Relaxed point defects in Sc2Ni2Cu5 (C2/m)

Each is one defect in a periodic cell, named by the atoms that it adds and removes. Nearby atoms may have rearranged, and its site needn't be the most stable one. Unless it was free, the lattice is the bulk crystal's, which may come from another functional.

One Sc vacancy (Cu40Ni16Sc15), relaxed in PBEsol:
71
Lattice="-7.9972 0 -6.0621 1.5792 -8.1152 -6.0479 -1.5792 -8.1152 6.0479" pbc="T T T"
Cu -7.169 -12.126 -9.073
Ni -5.966 -10.06 -9.076
Ni -5.966 -6.17 -9.076
Cu -7.169 -4.104 -9.073
Cu -7.219 -8.115 -7.508
Sc -2.385 -8.115 -7.505
Cu -7.174 -13.499 -7.003
Cu -7.185 -10.715 -7.015
Cu -4.886 -9.371 -7.037
Cu -4.886 -6.859 -7.037
Cu -7.185 -5.515 -7.015
Cu -7.174 -2.731 -7.003
Cu -6.387 -14.911 -5.107
Cu -4.008 -13.533 -5.109
Cu -4.014 -10.817 -5.133
Cu -1.569 -9.454 -5.1
Cu -6.389 -9.436 -5.128
Cu -6.389 -6.794 -5.128
Cu -1.569 -6.776 -5.1
Cu -4.014 -5.413 -5.133
Cu -4.008 -2.697 -5.109
Cu -6.387 -1.319 -5.107
Sc -6.419 -12.183 -4.597
Sc -1.622 -12.153 -4.579
Sc -3.991 -8.115 -4.581
Sc -1.622 -4.077 -4.579
Sc -6.419 -4.047 -4.597
Sc 0.819 -8.115 -4.392
Ni -5.216 -14.339 -3.021
Ni -2.791 -14.227 -3.031
Cu -4.023 -12.222 -3.04
Ni -7.585 -10.151 -3.049
Ni -5.192 -10.158 -3.049
Ni -2.802 -10.167 -3.025
Ni -0.396 -10.134 -3.009
Cu -6.379 -8.115 -3.032
Cu -1.614 -8.115 -3.013
Ni -7.585 -6.079 -3.049
Ni -5.192 -6.072 -3.049
Ni -2.802 -6.063 -3.025
Ni -0.396 -6.096 -3.009
Cu -4.023 -4.008 -3.04
Ni -2.791 -2.003 -3.031
Ni -5.216 -1.891 -3.021
Sc -6.356 -12.208 -1.473
Sc -1.565 -12.175 -1.459
Sc -8.746 -8.115 -1.47
Sc -3.958 -8.115 -1.463
Sc -1.565 -4.055 -1.459
Sc -6.356 -4.022 -1.473
Cu -3.985 -13.544 -0.951
Cu -3.995 -10.844 -0.953
Cu -6.377 -9.467 -0.955
Cu -6.377 -6.763 -0.955
Cu -3.995 -5.386 -0.953
Cu -3.985 -2.686 -0.951
Cu -1.575 -14.899 -0.934
Cu -1.523 -9.441 -0.949
Cu -1.523 -6.789 -0.949
Cu -1.575 -1.331 -0.934
Cu -0.792 -10.857 0.944
Cu -3.153 -9.469 0.923
Cu -3.153 -6.761 0.923
Cu -0.792 -5.373 0.944
Cu -0.767 -13.555 0.952
Cu -0.767 -2.675 0.952
Sc -0.769 -8.115 1.409
Sc -5.579 -8.115 1.456
Ni -1.969 -10.174 3.026
Cu -3.131 -8.115 3.01
Ni -1.969 -6.057 3.026

One Ni vacancy (Cu40Ni15Sc16), relaxed in PBEsol:
71
Lattice="-7.9972 0 -6.0621 1.5792 -8.1152 -6.0479 -1.5792 -8.1152 6.0479" pbc="T T T"
Ni -6.021 -10.113 -9.088
Cu -4.889 -8.029 -9.087
Cu -7.132 -4.144 -9.081
Sc -7.202 -8.128 -7.503
Sc -2.403 -8.109 -7.522
Cu -7.196 -13.516 -7.004
Cu -7.197 -10.826 -7.005
Cu -4.819 -9.431 -7.012
Cu -4.834 -6.74 -7.009
Cu -7.177 -5.41 -6.995
Cu -7.188 -2.73 -7.006
Cu -6.423 -14.878 -5.126
Cu -4.015 -13.515 -5.118
Cu -4.007 -10.813 -5.125
Cu -6.403 -9.462 -5.116
Cu -1.625 -9.457 -5.115
Cu -6.404 -6.772 -5.116
Cu -1.605 -6.768 -5.108
Cu -4.004 -5.393 -5.114
Cu -4.005 -2.702 -5.111
Cu -6.412 -1.327 -5.114
Sc -6.398 -12.16 -4.618
Sc -1.631 -12.167 -4.588
Sc -4.034 -8.107 -4.597
Sc 0.739 -8.144 -4.601
Sc -6.421 -4.056 -4.601
Sc -1.621 -4.064 -4.585
Ni -5.259 -14.171 -3.041
Ni -2.831 -14.219 -3.031
Cu -4.002 -12.173 -3.036
Ni -7.579 -10.175 -3.033
Ni -5.188 -10.14 -3.033
Ni -2.802 -10.144 -3.029
Ni -0.415 -10.148 -3.026
Cu -6.399 -8.117 -3.033
Cu -1.602 -8.115 -3.022
Ni -7.59 -6.086 -3.036
Ni -5.181 -6.087 -3.034
Ni -2.772 -6.069 -3.027
Ni -0.344 -6.117 -3.018
Cu -8.781 -4.055 -3.04
Cu -4.008 -4.042 -3.031
Ni -5.213 -1.988 -3.036
Ni -2.802 -2.029 -3.029
Sc -1.569 -12.181 -1.461
Sc -6.342 -12.144 -1.458
Sc -8.759 -8.116 -1.472
Sc -3.972 -8.121 -1.47
Sc -1.564 -4.063 -1.468
Sc -6.364 -4.047 -1.482
Cu -3.998 -13.52 -0.95
Cu -6.373 -6.766 -0.954
Cu -3.993 -2.704 -0.954
Cu -1.599 -14.895 -0.945
Cu -3.978 -10.831 -0.943
Cu -6.384 -9.451 -0.947
Cu -1.597 -9.476 -0.934
Cu -1.588 -6.773 -0.941
Cu -3.985 -5.399 -0.947
Cu -1.598 -1.356 -0.947
Cu -3.189 -9.469 0.943
Cu -3.197 -6.774 0.937
Cu -0.809 -5.407 0.944
Cu -0.798 -2.722 0.937
Cu -0.769 -13.548 0.951
Cu -0.784 -10.857 0.953
Sc -5.618 -8.11 1.457
Sc -0.818 -8.126 1.471
Ni -1.969 -10.185 3.026
Cu -3.174 -8.131 3.02
Ni -2.001 -6.086 3.023

One Cu vacancy (Cu39Ni16Sc16), relaxed in PBEsol:
71
Lattice="-7.9972 0 -6.0621 1.5792 -8.1152 -6.0479 -1.5792 -8.1152 6.0479" pbc="T T T"
Ni -6.012 -10.129 -9.083
Cu -4.843 -8.067 -9.083
Ni -6.044 -5.966 -9.084
Sc -7.178 -8.098 -7.522
Sc -2.39 -8.114 -7.517
Cu -7.204 -13.518 -7.004
Cu -7.204 -10.827 -7.004
Cu -4.812 -9.446 -6.999
Cu -4.819 -6.749 -7.003
Cu -7.2 -5.371 -7.01
Cu -7.2 -2.745 -7.01
Cu -6.415 -14.868 -5.115
Cu -4.007 -13.522 -5.117
Cu -4.007 -10.824 -5.117
Cu -6.415 -9.478 -5.115
Cu -1.606 -9.446 -5.111
Cu -6.408 -6.782 -5.115
Cu -1.599 -6.749 -5.107
Cu -4.007 -5.405 -5.111
Cu -4.007 -2.71 -5.111
Cu -6.408 -1.333 -5.115
Sc -6.423 -12.173 -4.592
Sc -1.63 -12.173 -4.593
Sc -4.028 -8.114 -4.593
Sc 0.76 -8.098 -4.588
Sc -6.422 -4.058 -4.593
Sc -1.632 -4.058 -4.599
Ni -5.201 -14.179 -3.034
Ni -2.796 -14.232 -3.031
Cu -3.967 -12.173 -3.034
Ni -7.623 -10.264 -3.036
Ni -5.201 -10.167 -3.034
Ni -2.796 -10.113 -3.031
Ni -0.406 -10.129 -3.027
Cu -6.422 -8.164 -3.035
Cu -1.575 -8.067 -3.027
Ni -7.591 -6.102 -3.035
Ni -5.201 -6.117 -3.031
Ni -2.796 -6.063 -3.028
Ni -0.374 -5.966 -3.026
Cu -4.03 -4.058 -3.028
Ni -2.796 -2.052 -3.028
Ni -5.201 -1.998 -3.031
Sc -6.365 -12.173 -1.463
Sc -1.575 -12.173 -1.47
Sc -8.757 -8.132 -1.474
Sc -3.969 -8.117 -1.469
Sc -6.367 -4.058 -1.469
Sc -1.574 -4.058 -1.47
Cu -3.99 -13.52 -0.951
Cu -3.99 -10.825 -0.951
Cu -6.398 -9.482 -0.956
Cu -6.391 -6.785 -0.951
Cu -1.589 -14.897 -0.947
Cu -1.589 -9.448 -0.947
Cu -1.582 -6.753 -0.947
Cu -3.99 -5.406 -0.945
Cu -3.99 -2.709 -0.945
Cu -1.582 -1.363 -0.947
Cu -0.798 -13.486 0.948
Cu -0.798 -10.86 0.948
Cu -3.178 -9.482 0.941
Cu -3.185 -6.785 0.937
Cu -0.793 -5.403 0.942
Cu -0.793 -2.712 0.942
Sc -5.607 -8.117 1.455
Sc -0.819 -8.132 1.46
Ni -1.953 -10.264 3.022
Cu -3.155 -8.164 3.02
Ni -1.985 -6.102 3.021
Cu -0.79 -4.058 3.024
